Relaxed structures from a DFT study of Cl substituting for Ti at the coherent interface of C54 TiSi2(001) with O-terminated α-quartz SiO2(0001)

They can include metastable forms and reference structures, such as a clean host or a free molecule. Learned potentials proposed many of the starting structures, and made any amorphous part.

A periodic cell (ClO36Si53Ti18), relaxed in r2SCAN with the first 18 atoms held:
108
Lattice="7.1153 4.1324 0 -7.1577 4.1324 0 -1.769 0.4366 24.2586" pbc="T T T"
Si -3.811 5.605 0.044
Si -1.422 1.471 0.061
Si 0.935 5.606 0.055
Si -5.928 4.084 0.247
Si -1.172 4.086 0.249
Si 3.59 4.079 0.243
Si -2.284 0.858 21.632
Si -4.676 4.954 21.62
Si 0.068 4.98 21.626
O -5.15 3.595 22.317
O -0.385 3.609 22.315
O -2.787 7.751 22.315
O -2.396 1.996 22.814
O -4.781 6.104 22.794
O -0.05 6.122 22.802
Ti -5.499 3.092 24.097
Ti -0.74 3.095 24.093
Ti -3.137 7.232 24.092
Ti -0.157 0.702 2.194
Si -2.554 2.099 2.244
Si 2.21 2.091 2.24
Ti -2.557 4.832 2.191
Ti 2.202 4.829 2.188
Si -0.195 6.228 2.239
Si -4.929 3.408 2.273
Si -0.172 3.407 2.278
Si 4.584 3.397 2.271
Si -0.124 2.087 4.387
Si -2.57 3.444 4.368
Si 2.2 3.44 4.357
Ti -4.924 4.836 4.383
Ti -0.162 4.835 4.382
Ti 4.601 4.827 4.369
Si -2.503 6.213 4.386
Si 2.253 6.205 4.366
Si -0.224 7.579 4.357
Si 1.031 1.415 6.517
Ti -1.342 2.793 6.533
Ti 3.43 2.761 6.516
Si 1.057 4.147 6.495
Si -3.671 4.206 6.503
Si 5.834 4.196 6.508
Si -1.373 5.513 6.532
Si 3.39 5.492 6.474
Ti 1.031 6.928 6.471
Si 1.024 5.516 8.512
Ti -3.7 2.744 8.561
Si -6.024 4.205 8.588
Si 3.462 4.155 8.611
Si -1.321 1.44 8.68
Ti 1.053 2.788 8.7
Ti -1.307 6.961 8.658
Si -1.453 4.222 8.785
Si -3.589 5.489 8.756
Si -5.037 3.331 10.606
Ti 2.191 4.866 10.651
Si -4.865 6.06 10.745
Si -0.026 6.133 10.7
Ti -0.052 0.678 10.796
Si -2.579 1.947 10.803
Si -0.18 3.711 10.756
Si 4.634 3.721 10.758
Si 3.304 3.115 12.526
Si -1.69 3.254 12.492
Ti -4.996 4.352 12.751
O -6.869 4.942 12.85
Cl -0.579 6.301 12.766
O 2.387 4.491 12.908
O -2.782 4.369 13.175
O -5.1 2.844 13.823
O -0.972 2.756 13.904
O -3.329 6.733 13.997
Si -0.156 1.415 14.299
Si 2.289 5.472 14.265
Si -2.639 5.358 14.513
O 3.715 5.443 14.994
O -5.883 5.732 15.047
O -1.022 0.5 15.313
O 1.231 4.838 15.305
O -1.251 5.552 15.25
O -3.591 4.682 15.612
Si 4.701 4.869 16.117
Si -0.102 4.943 16.196
Si -5.022 5.034 16.245
O -0.508 3.482 16.733
O -5.625 3.644 16.746
O 4.175 3.486 16.75
O -2.295 1.769 17.355
O 0.012 5.866 17.511
O -4.892 6.029 17.497
Si -1.406 2.961 17.98
Si 3.3 3.015 18.033
Si 0.837 7.127 18.069
O -2.348 4.115 18.599
O 2.418 4.209 18.639
O -7.244 4.072 18.761
O -5.156 2.558 19.143
O -0.428 2.474 19.162
O -2.863 6.592 19.166
Si -2.299 5.219 19.791
Si 2.474 5.317 19.816
Si -7.067 5.252 19.857
O -3.128 1.348 20.341
O -5.543 5.428 20.335
O -0.8 5.433 20.334
O -3.171 4.784 21.073
O 1.586 4.885 21.086
O -7.909 4.884 21.171

A periodic cell (ClO36Si53Ti18), relaxed in r2SCAN with the first 18 atoms held:
108
Lattice="7.1153 4.1324 0 -7.1577 4.1324 0 -1.769 0.4366 24.2586" pbc="T T T"
Si -3.811 5.605 0.044
Si -1.422 1.471 0.061
Si 0.935 5.606 0.055
Si -5.928 4.084 0.247
Si -1.172 4.086 0.249
Si 3.59 4.079 0.243
Si -2.284 0.858 21.632
Si -4.676 4.954 21.62
Si 0.068 4.98 21.626
O -5.15 3.595 22.317
O -0.385 3.609 22.315
O -2.787 7.751 22.315
O -2.396 1.996 22.814
O -4.781 6.104 22.794
O -0.05 6.122 22.802
Ti -5.499 3.092 24.097
Ti -0.74 3.095 24.093
Ti -3.137 7.232 24.092
Ti -0.181 0.67 2.189
Si -2.573 2.068 2.244
Si 2.188 2.062 2.237
Ti -2.58 4.803 2.188
Ti 2.177 4.801 2.185
Si -0.213 6.199 2.24
Si -4.951 3.379 2.273
Si -0.195 3.374 2.273
Si 4.564 3.377 2.269
Si 2.148 3.413 4.348
Si -0.151 2.046 4.375
Si -2.602 3.412 4.354
Ti -4.959 4.804 4.384
Ti -0.201 4.801 4.381
Ti 4.555 4.8 4.378
Si -2.544 6.18 4.369
Si 2.204 6.179 4.368
Si -0.266 7.543 4.355
Si 0.97 1.334 6.519
Ti -1.388 2.719 6.499
Ti 3.373 2.736 6.474
Si -3.752 4.113 6.495
Si 1.019 4.105 6.503
Si 5.781 4.147 6.506
Si -1.428 5.468 6.5
Si 3.327 5.49 6.498
Ti 0.966 6.856 6.478
Si -3.658 5.488 8.549
Ti -3.789 2.768 8.633
Si -6.234 4.076 8.596
Si -1.365 4.091 8.608
Si 3.358 4.141 8.58
Si 0.984 5.487 8.602
Ti -1.387 6.878 8.63
Si -1.428 1.376 8.699
Ti 1.028 2.697 8.663
Si -4.951 4.79 10.443
Si -0.208 3.444 10.672
Si 4.501 3.45 10.678
Ti 2.129 4.644 10.747
Si -0.115 6.089 10.668
Si -2.808 1.918 10.792
Ti -2.447 4.852 10.781
Ti -0.296 0.553 10.895
Si -5.345 2.802 11.854
Si -1.605 2.984 12.42
Cl 1.579 3.388 12.622
Si 4.767 3.799 12.922
O -2.415 4.403 12.938
O -7.89 4.316 13.147
O -5.162 2.666 13.53
O 3.76 4.948 13.487
O -0.963 2.596 13.884
O -2.743 6.754 13.944
Si -0.324 1.206 14.404
Si -2.389 5.26 14.351
Si 2.651 5.646 14.467
O -5.932 5.437 14.812
O -0.928 5.292 14.975
O 1.537 4.802 15.316
O -3.481 4.76 15.402
O -3.452 1.994 15.635
O -1.111 0.658 15.675
Si -4.938 5.01 16.04
Si 0.124 4.883 16.116
Si 4.645 5.144 16.464
O -5.449 3.639 16.683
O -0.357 3.484 16.785
O 4.033 3.703 16.79
O 0.078 5.939 17.345
O -4.884 6.065 17.264
O -2.141 1.808 17.799
Si 3.201 3.035 17.996
Si 0.911 7.172 17.977
Si -1.22 3.085 18.111
O -2.212 4.247 18.597
O -7.152 4.159 18.655
O 2.287 4.162 18.684
O -5.162 2.544 19.108
O -2.946 6.623 19.129
O -0.241 2.62 19.297
Si -7.03 5.274 19.833
Si -2.295 5.314 19.808
Si 2.446 5.309 19.818
O -5.508 5.39 20.319
O -0.801 5.535 20.368
O 3.95 5.464 20.361
O -3.159 4.818 21.076
O -7.927 4.866 21.102
O 1.581 4.897 21.107

A periodic cell (O36Si53Ti19), relaxed in r2SCAN with the first 18 atoms held:
108
Lattice="7.1153 4.1324 0 -7.1577 4.1324 0 -1.769 0.4366 24.2586" pbc="T T T"
Si -3.811 5.605 0.044
Si -1.422 1.471 0.061
Si 0.935 5.606 0.055
Si -5.928 4.084 0.247
Si -1.172 4.086 0.249
Si 3.59 4.079 0.243
Si -2.284 0.858 21.632
Si -4.676 4.954 21.62
Si 0.068 4.98 21.626
O -5.15 3.595 22.317
O -0.385 3.609 22.315
O -2.787 7.751 22.315
O -2.396 1.996 22.814
O -4.781 6.104 22.794
O -0.05 6.122 22.802
Ti -5.499 3.092 24.097
Ti -0.74 3.095 24.093
Ti -3.137 7.232 24.092
Ti -0.152 0.698 2.195
Si -2.545 2.092 2.244
Si 2.217 2.087 2.238
Ti -2.552 4.83 2.193
Ti 2.204 4.828 2.187
Si -0.185 6.224 2.244
Si -4.922 3.409 2.275
Si -0.168 3.403 2.277
Si 4.592 3.405 2.274
Si -0.078 2.075 4.383
Si -2.533 3.439 4.363
Si 2.21 3.442 4.356
Ti -4.891 4.828 4.39
Ti -0.131 4.823 4.392
Ti 4.62 4.83 4.385
Si -2.474 6.206 4.376
Si 2.267 6.207 4.368
Si -0.194 7.573 4.361
Si 1.066 1.391 6.534
Ti -1.295 2.756 6.509
Ti 3.457 2.786 6.471
Si -3.662 4.138 6.508
Si 1.114 4.149 6.527
Si 5.865 4.181 6.503
Si -1.345 5.483 6.525
Si 3.411 5.561 6.508
Ti 1.046 6.896 6.482
Si -3.513 5.522 8.508
Si -6.146 4.12 8.574
Si 3.494 4.219 8.561
Si 1.11 5.535 8.626
Ti -1.28 6.906 8.634
Si -1.259 1.405 8.695
Ti 1.186 2.724 8.729
Ti -3.645 2.808 8.71
Si -1.172 4.099 8.652
Si -4.796 4.78 10.372
Si 4.44 3.303 10.63
Ti 2.374 4.92 10.734
Si -0.036 6.127 10.689
Si -2.439 1.926 10.797
Ti -7.299 4.702 10.846
Ti -2.317 4.804 10.774
Si 0.19 3.636 10.876
Si -5.462 2.981 11.949
Ti 2.235 2.511 12.036
Si -1.264 3.005 12.461
Si 4.613 3.752 12.819
O -2.274 4.316 12.953
O 3.004 4.482 13.042
O -1.106 8.385 13.47
O 1.806 6.766 13.62
O -3.091 6.603 13.748
O -0.74 2.616 13.985
Si -2.433 5.224 14.301
Si 2.44 5.446 14.302
Si -0.324 1.153 14.523
O -5.871 5.302 14.752
O -1.022 5.514 14.989
O -3.32 1.564 15.143
O 1.392 4.696 15.29
O -3.445 4.618 15.385
O -0.943 0.757 15.944
Si -4.9 4.896 16.025
Si -0.013 4.904 16.099
Si 4.63 5.061 16.385
O -5.393 3.531 16.695
O -0.568 3.519 16.714
O 4.07 3.615 16.76
O -4.858 5.997 17.214
O 0.055 5.905 17.361
O -2.494 1.937 17.619
Si 3.203 2.981 17.972
Si -1.402 3.056 18.039
Si 0.914 7.118 17.99
O 2.287 4.122 18.638
O -2.293 4.242 18.625
O -7.149 4.104 18.653
O -0.376 2.501 19.143
O -2.948 6.621 19.129
O 1.945 6.627 19.123
Si -7.047 5.245 19.808
Si -2.301 5.318 19.825
Si 2.449 5.252 19.802
O -5.529 5.41 20.314
O 3.956 5.424 20.335
O -0.797 5.524 20.355
O -3.159 4.83 21.09
O 1.575 4.849 21.085
O -7.929 4.867 21.093

A periodic cell (ClO36Si53Ti18), relaxed in r2SCAN with the first 18 atoms held:
108
Lattice="7.1153 4.1324 0 -7.1577 4.1324 0 -1.769 0.4366 24.2586" pbc="T T T"
Si -3.811 5.605 0.044
Si -1.422 1.471 0.061
Si 0.935 5.606 0.055
Si -5.928 4.084 0.247
Si -1.172 4.086 0.249
Si 3.59 4.079 0.243
Si -2.284 0.858 21.632
Si -4.676 4.954 21.62
Si 0.068 4.98 21.626
O -5.15 3.595 22.317
O -0.385 3.609 22.315
O -2.787 7.751 22.315
O -2.396 1.996 22.814
O -4.781 6.104 22.794
O -0.05 6.122 22.802
Ti -5.499 3.092 24.097
Ti -0.74 3.095 24.093
Ti -3.137 7.232 24.092
Ti -0.152 0.685 2.192
Si -2.549 2.083 2.235
Si 2.216 2.072 2.24
Ti -2.557 4.817 2.188
Ti 2.205 4.815 2.191
Si -0.186 6.207 2.238
Si -4.928 3.389 2.271
Si -0.166 3.39 2.272
Si 4.593 3.389 2.263
Si -0.166 7.542 4.341
Si -0.084 2.058 4.373
Si -2.537 3.421 4.355
Si 2.228 3.415 4.357
Ti -4.887 4.804 4.389
Ti -0.13 4.811 4.381
Ti 4.628 4.811 4.363
Si -2.499 6.201 4.367
Si 2.291 6.19 4.379
Si 5.867 4.104 6.445
Si 1.054 1.351 6.51
Ti -1.299 2.748 6.501
Ti 3.451 2.756 6.526
Si -3.648 4.134 6.509
Si 1.123 4.124 6.495
Si -1.35 5.521 6.464
Si 3.408 5.464 6.503
Ti 1.062 6.846 6.502
Si -1.285 1.232 8.537
Si -5.994 4.125 8.594
Si -1.183 4.285 8.579
Si -3.692 5.484 8.63
Ti -1.372 6.897 8.627
Ti -3.47 2.742 8.667
Ti 1.036 2.707 8.673
Si 3.463 4.182 8.717
Si 1.301 5.372 8.652
Si -0.952 2.871 10.426
Si 0.19 6.362 10.45
Si -4.804 3.374 10.638
Si 4.582 3.371 10.786
Ti -7.185 4.721 10.818
Ti -2.494 4.874 10.789
Si -4.893 6.004 10.779
Si -2.883 1.54 10.972
Cl -0.294 5.372 12.238
Si -2.013 2.91 12.598
Si 3.118 3.082 12.614
Ti -5.068 4.347 12.772
O -7.019 4.678 12.884
O -2.837 4.314 13.204
O 2.369 4.418 13.155
O -0.957 2.656 13.841
O -5.196 2.806 13.848
O -3.124 6.759 13.922
Si -0.175 1.298 14.289
Si 2.318 5.49 14.379
Si -2.582 5.364 14.502
O -5.841 5.626 14.945
O -1.097 5.491 15.044
O 3.777 5.593 15.064
O -1.002 0.502 15.419
O 1.352 4.869 15.522
O -3.5 4.773 15.672
Si 4.706 4.91 16.182
Si -4.991 5.032 16.225
Si -0.09 4.972 16.204
O -0.558 3.53 16.743
O 4.131 3.517 16.741
O -5.552 3.634 16.75
O -2.276 1.764 17.45
O -4.949 6.07 17.448
O -0.104 5.967 17.474
Si -1.406 2.994 18.02
Si 3.26 3.029 18.021
Si 0.819 7.157 18.052
O -2.37 4.13 18.625
O 2.386 4.218 18.643
O -7.229 4.147 18.716
O -5.21 2.548 19.144
O -2.898 6.598 19.148
O -0.4 2.538 19.191
Si -2.307 5.247 19.802
Si 2.459 5.323 19.822
Si -7.06 5.29 19.852
O -3.142 1.354 20.346
O -5.534 5.433 20.332
O -0.803 5.456 20.336
O -3.165 4.804 21.087
O -7.915 4.887 21.146
O 1.585 4.879 21.093

A periodic cell (ClO36Si53Ti18), relaxed in r2SCAN with the first 18 atoms held:
108
Lattice="7.1153 4.1324 0 -7.1577 4.1324 0 -1.769 0.4366 24.2586" pbc="T T T"
Si -3.811 5.605 0.044
Si -1.422 1.471 0.061
Si 0.935 5.606 0.055
Si -5.928 4.084 0.247
Si -1.172 4.086 0.249
Si 3.59 4.079 0.243
Si -2.284 0.858 21.632
Si -4.676 4.954 21.62
Si 0.068 4.98 21.626
O -5.15 3.595 22.317
O -0.385 3.609 22.315
O -2.787 7.751 22.315
O -2.396 1.996 22.814
O -4.781 6.104 22.794
O -0.05 6.122 22.802
Ti -5.499 3.092 24.097
Ti -0.74 3.095 24.093
Ti -3.137 7.232 24.092
Ti -0.172 0.68 2.188
Si -2.561 2.081 2.244
Si 2.195 2.071 2.232
Ti -2.571 4.81 2.187
Ti 2.19 4.812 2.182
Si -0.207 6.209 2.234
Si -4.939 3.39 2.271
Si -0.183 3.378 2.271
Si 4.573 3.382 2.266
Si 2.175 3.418 4.336
Si -0.133 2.063 4.384
Si -2.579 3.419 4.361
Ti -4.945 4.815 4.377
Ti -0.18 4.81 4.367
Ti 4.581 4.805 4.367
Si -2.519 6.182 4.369
Si 2.22 6.19 4.362
Si -0.243 7.554 4.356
Si 0.982 1.334 6.527
Ti -1.378 2.72 6.536
Ti 3.399 2.742 6.473
Si -3.735 4.148 6.487
Si 1.025 4.1 6.467
Si 5.828 4.159 6.511
Si -1.388 5.476 6.49
Si 3.368 5.485 6.466
Ti 1.003 6.895 6.479
Si 1.064 5.454 8.495
Ti -3.689 2.733 8.585
Ti 1.009 2.759 8.647
Si -1.359 4.116 8.642
Si 3.419 4.157 8.563
Si -3.763 5.489 8.573
Ti -1.395 6.862 8.622
Si -6.223 4.178 8.728
Si -1.292 1.319 8.832
Si -4.981 3.235 10.633
Si -0.026 6.086 10.629
Si 4.387 3.474 10.657
Ti 2.158 4.725 10.713
Ti -2.524 4.977 10.702
Si -4.896 6.045 10.682
Si -2.69 1.888 10.849
Si -0.223 3.7 10.767
Si -1.613 3.11 12.542
Cl -0.598 6.471 12.636
Si 2.955 2.958 12.683
Ti -5.034 4.434 12.755
O -2.678 4.412 13.049
O 2.298 4.481 13.002
O -6.772 4.927 13.05
O -5.003 2.887 13.819
O -3.139 6.87 13.931
O -0.967 2.745 14.006
Si 2.331 5.528 14.314
Si -0.091 1.44 14.445
Si -2.576 5.428 14.42
O 3.777 5.453 15.002
O -1.184 5.554 15.161
O 1.266 1.766 15.269
O -0.963 0.516 15.444
O 1.295 4.934 15.399
O -3.577 4.764 15.482
Si 4.728 4.907 16.168
Si -0.089 5.008 16.204
Si -4.936 5.075 16.288
O 4.197 3.526 16.799
O -5.496 3.65 16.755
O -0.506 3.563 16.771
O -2.308 1.839 17.386
O -0.035 5.978 17.489
O -4.737 5.969 17.602
Si -1.411 3.029 18.004
Si 3.352 3.052 18.093
Si 0.864 7.185 18.052
O -2.36 4.191 18.6
O -7.201 4.171 18.703
O 2.409 4.224 18.654
O -0.442 2.54 19.197
O -5.189 2.572 19.169
O -2.809 6.689 19.253
Si -2.292 5.269 19.814
Si 2.463 5.334 19.831
Si -7.065 5.303 19.852
O -0.784 5.444 20.338
O -3.138 1.368 20.354
O -5.546 5.458 20.352
O -3.168 4.798 21.079
O -7.916 4.878 21.146
O 1.591 4.883 21.105

A periodic cell (ClO36Si53Ti18), relaxed in r2SCAN with the first 18 atoms held:
108
Lattice="7.1153 4.1324 0 -7.1577 4.1324 0 -1.769 0.4366 24.2586" pbc="T T T"
Si -3.811 5.605 0.044
Si -1.422 1.471 0.061
Si 0.935 5.606 0.055
Si -5.928 4.084 0.247
Si -1.172 4.086 0.249
Si 3.59 4.079 0.243
Si -2.284 0.858 21.632
Si -4.676 4.954 21.62
Si 0.068 4.98 21.626
O -5.15 3.595 22.317
O -0.385 3.609 22.315
O -2.787 7.751 22.315
O -2.396 1.996 22.814
O -4.781 6.104 22.794
O -0.05 6.122 22.802
Ti -5.499 3.092 24.097
Ti -0.74 3.095 24.093
Ti -3.137 7.232 24.092
Ti -0.164 0.702 2.195
Si -2.559 2.096 2.247
Si 2.202 2.093 2.236
Ti -2.565 4.834 2.196
Ti 2.193 4.832 2.19
Si -0.201 6.229 2.245
Si -4.937 3.41 2.276
Si -0.18 3.408 2.279
Si 4.577 3.407 2.276
Si -0.138 2.09 4.385
Si -2.582 3.445 4.359
Si 2.159 3.443 4.351
Ti -4.949 4.84 4.382
Ti -0.19 4.838 4.39
Ti 4.567 4.835 4.386
Si -2.532 6.215 4.386
Si 2.217 6.216 4.372
Si -0.249 7.581 4.358
Si 0.986 1.389 6.517
Ti -1.358 2.778 6.524
Ti 3.385 2.805 6.492
Si -3.73 4.168 6.483
Si 1.047 4.165 6.499
Si 5.808 4.189 6.514
Si -1.405 5.515 6.521
Si 3.354 5.55 6.497
Ti 0.985 6.925 6.484
Si -3.729 5.508 8.525
Ti -3.723 2.798 8.648
Si -6.131 4.164 8.636
Si 3.349 4.227 8.62
Si 0.994 5.548 8.583
Si -1.367 1.397 8.684
Ti 1.012 2.785 8.685
Si -1.324 4.143 8.673
Ti -1.418 6.926 8.654
Si -4.951 5.841 10.595
Si -0.062 6.189 10.645
Si 4.413 3.507 10.663
Ti -2.588 4.868 10.701
Si -2.537 2.047 10.801
Si -5.054 3.437 10.753
Si -0.101 3.655 10.794
Ti 2.184 5.007 10.848
Ti -0.253 0.57 11.017
Si -1.486 3.189 12.562
Cl 1.988 2.089 12.843
Si 3.584 3.456 12.759
O -7.455 4.618 12.873
O -2.3 4.627 12.963
O 2.685 4.808 12.968
O -5.381 2.98 13.805
O -0.949 2.642 13.993
O -2.732 7.022 13.987
Si -0.28 1.167 14.355
Si -2.42 5.475 14.4
Si 2.286 5.787 14.365
O -3.395 1.64 15.126
O -1.018 5.506 15.111
O -6.069 5.56 15.168
O 1.402 4.785 15.334
O -3.541 4.881 15.361
O -1.158 0.423 15.469
Si 0.035 4.919 16.172
Si -4.948 4.968 16.151
Si 4.597 4.982 16.213
O -5.308 3.528 16.766
O -0.472 3.509 16.765
O 3.971 3.608 16.751
O -4.84 5.937 17.449
O 0.081 5.909 17.45
O -2.289 1.802 17.493
Si -1.366 3.008 18.017
Si 3.224 2.994 18.036
Si 0.948 7.132 18.027
O -2.318 4.166 18.609
O -7.131 4.133 18.654
O 2.307 4.123 18.726
O -2.865 6.63 19.143
O -5.168 2.524 19.202
O -0.4 2.517 19.21
Si -7.051 5.253 19.822
Si -2.295 5.269 19.791
Si 2.452 5.275 19.848
O -5.542 5.43 20.347
O -0.793 5.467 20.347
O 3.969 5.455 20.352
O -7.924 4.845 21.116
O -3.164 4.821 21.079
O 1.598 4.875 21.154

A slab (ClO36Si53Ti18), relaxed in r2SCAN with the first 18 atoms held:
108
Lattice="7.1153 4.1324 0 -7.1577 4.1324 0 0 0 37.04" pbc="T T F"
Si -4.676 4.954 15.169
Si 0.068 4.98 15.175
Si 4.831 4.99 15.181
O -5.15 3.595 15.866
O -0.385 3.609 15.864
O 4.371 3.619 15.863
O 2.377 1.972 16.343
O -2.396 1.996 16.363
O -0.05 6.122 16.351
Ti -0.74 3.095 17.642
Ti 4.021 3.1 17.641
Ti 1.616 7.224 17.646
Si -3.191 1.908 17.869
Si 1.578 1.91 17.852
Si -0.834 6.043 17.862
Si -0.539 0.388 18.054
Si -2.941 4.523 18.057
Si 1.821 4.516 18.051
O -0.458 1.629 6.483
O -2.864 5.771 6.489
O 1.91 5.771 6.484
O -0.681 2.89 7.467
O 4.078 2.898 7.475
O 1.687 7.03 7.469
Si -0.056 1.505 8.043
Si -2.457 5.642 8.047
Si 2.308 5.643 8.045
O 1.452 1.466 8.556
O -0.948 5.595 8.554
O 3.813 5.599 8.562
O -0.906 0.632 9.103
O -3.309 4.774 9.109
O 1.452 4.773 9.101
Si -4.787 4.985 9.723
Si -0.024 4.981 9.718
Si 4.735 4.978 9.724
O -5.323 3.572 10.29
O -0.555 3.565 10.282
O 4.197 3.567 10.291
O -2.347 1.847 10.996
O 2.395 1.857 10.994
O 0 5.983 10.991
Si -1.417 3.038 11.549
Si 3.329 3.042 11.556
Si 0.926 7.174 11.553
O 0.027 0.053 12.185
O -2.357 4.189 12.172
O 2.397 4.193 12.188
O -0.421 2.546 12.724
O 4.319 2.538 12.731
O 1.922 6.679 12.727
Si 0.103 1.162 13.36
Si -2.298 5.289 13.354
Si 2.457 5.301 13.364
O 1.61 1.32 13.903
O -0.797 5.472 13.903
O 3.959 5.485 13.914
O -0.771 0.734 14.649
O -3.164 4.828 14.638
O 1.584 4.859 14.649
Ti -4.343 5.245 20.007
Ti 0.416 5.245 19.999
Ti 5.173 5.245 20.008
Si -4.334 2.513 20.065
Si 0.422 2.509 20.055
Si -1.96 3.818 20.089
Si 2.797 3.816 20.088
Si -1.977 6.64 20.06
Si 0.398 7.953 20.086
Ti 0.437 1.112 22.199
Si -1.914 2.491 22.201
Si 2.851 2.488 22.201
Si -4.371 3.851 22.186
Si 0.393 3.852 22.169
Si 5.142 3.851 22.18
Ti -1.965 5.243 22.209
Ti 2.798 5.239 22.205
Si 0.449 6.623 22.193
Si -0.795 1.774 24.328
Ti -3.147 3.176 24.338
Ti 1.609 3.17 24.321
Si -5.494 4.592 24.325
Si -0.74 4.557 24.313
Si 4.032 4.577 24.341
Si 1.571 5.903 24.317
Ti -0.785 7.309 24.316
Si -3.187 5.911 24.352
Si -0.732 5.91 26.418
Ti 1.598 7.312 26.429
Si -0.723 0.42 26.474
Si 1.615 1.798 26.493
Ti -0.769 3.172 26.47
Ti 4.028 3.18 26.496
Si 1.637 4.544 26.453
Si -3.153 4.56 26.506
Si 3.96 5.947 26.511
Si 2.771 3.968 28.533
Si -1.765 6.499 28.503
Si 0.317 7.959 28.545
Si 0.373 2.353 28.575
Si -1.96 3.934 28.601
Ti 0.446 5.16 28.632
Si 2.73 6.58 28.593
Ti -4.365 5.282 28.712
Ti 5.137 5.263 28.789
Si 1.582 3.179 30.342
Si -3.294 3.426 30.394
Cl 5.042 4.512 30.95

A slab (O36Si53Ti19, net moment 0.8 μB), relaxed in r2SCAN with the first 18 atoms held:
108
Lattice="7.1153 4.1324 0 -7.1577 4.1324 0 0 0 37.04" pbc="T T F"
Si -4.676 4.954 15.169
Si 0.068 4.98 15.175
Si 4.831 4.99 15.181
O -5.15 3.595 15.866
O -0.385 3.609 15.864
O 4.371 3.619 15.863
O 2.377 1.972 16.343
O -2.396 1.996 16.363
O -0.05 6.122 16.351
Ti -0.74 3.095 17.642
Ti 4.021 3.1 17.641
Ti 1.616 7.224 17.646
Si -3.191 1.908 17.869
Si 1.578 1.91 17.852
Si -0.834 6.043 17.862
Si -0.539 0.388 18.054
Si -2.941 4.523 18.057
Si 1.821 4.516 18.051
O -0.459 1.628 6.485
O -2.864 5.767 6.491
O 1.909 5.769 6.486
O -0.681 2.889 7.469
O 4.08 2.896 7.475
O 1.687 7.029 7.472
Si -0.055 1.504 8.045
Si -2.456 5.641 8.05
Si 2.308 5.642 8.047
O 1.453 1.465 8.557
O -0.947 5.594 8.556
O 3.814 5.597 8.562
O -0.905 0.633 9.106
O -3.308 4.774 9.113
O 1.453 4.772 9.104
Si -4.786 4.985 9.725
Si -0.023 4.981 9.72
Si 4.736 4.978 9.725
O -5.322 3.573 10.292
O -0.553 3.565 10.284
O 4.198 3.567 10.294
O -2.348 1.848 10.997
O 2.395 1.858 10.995
O 0.001 5.983 10.993
Si -1.418 3.039 11.551
Si 3.328 3.042 11.557
Si 0.927 7.174 11.555
O 0.027 0.054 12.186
O -2.357 4.189 12.172
O 2.397 4.194 12.188
O -0.422 2.546 12.726
O 4.318 2.539 12.733
O 1.922 6.68 12.729
Si 0.103 1.162 13.361
Si -2.299 5.29 13.355
Si 2.457 5.301 13.365
O 1.61 1.321 13.904
O -0.797 5.472 13.904
O 3.959 5.485 13.915
O -3.164 4.827 14.638
O 1.584 4.858 14.648
O -0.771 0.734 14.65
Ti -4.344 5.244 20.008
Ti 0.415 5.242 20.004
Ti 5.172 5.244 20.008
Si -4.336 2.51 20.062
Si 0.424 2.506 20.057
Si -1.963 3.817 20.088
Si 2.795 3.816 20.087
Si -1.978 6.641 20.06
Si 0.395 7.95 20.087
Ti 0.433 1.109 22.204
Si -1.916 2.49 22.202
Si 2.844 2.489 22.201
Si 0.387 3.848 22.18
Si -4.373 3.85 22.182
Si 5.139 3.851 22.178
Ti -1.965 5.24 22.205
Ti 2.792 5.24 22.202
Si 0.447 6.619 22.197
Si -0.798 1.782 24.333
Ti -3.155 3.174 24.332
Ti 1.614 3.167 24.331
Si -5.497 4.572 24.327
Si -0.737 4.56 24.328
Si 4.02 4.584 24.328
Si -3.197 5.903 24.331
Si 1.559 5.891 24.332
Ti -0.791 7.302 24.313
Ti 4.013 3.168 26.442
Ti 1.57 7.309 26.442
Si -0.736 0.425 26.45
Si 1.605 1.778 26.493
Ti -0.766 3.172 26.486
Si 1.639 4.529 26.487
Si -3.136 4.565 26.494
Si -0.796 5.916 26.45
Si 3.945 5.945 26.488
Si 0.379 2.27 28.573
Si 2.929 3.841 28.572
Si -1.913 4.067 28.577
Ti 0.475 5.227 28.622
Ti 5.105 5.242 28.623
Si -1.842 6.625 28.581
Si 2.651 6.627 28.571
Si 0.266 7.976 28.583
Ti -4.346 5.235 28.695
Si 1.546 3.1 30.359
Si -3.082 3.232 30.359
Ti 2.788 5.234 30.59
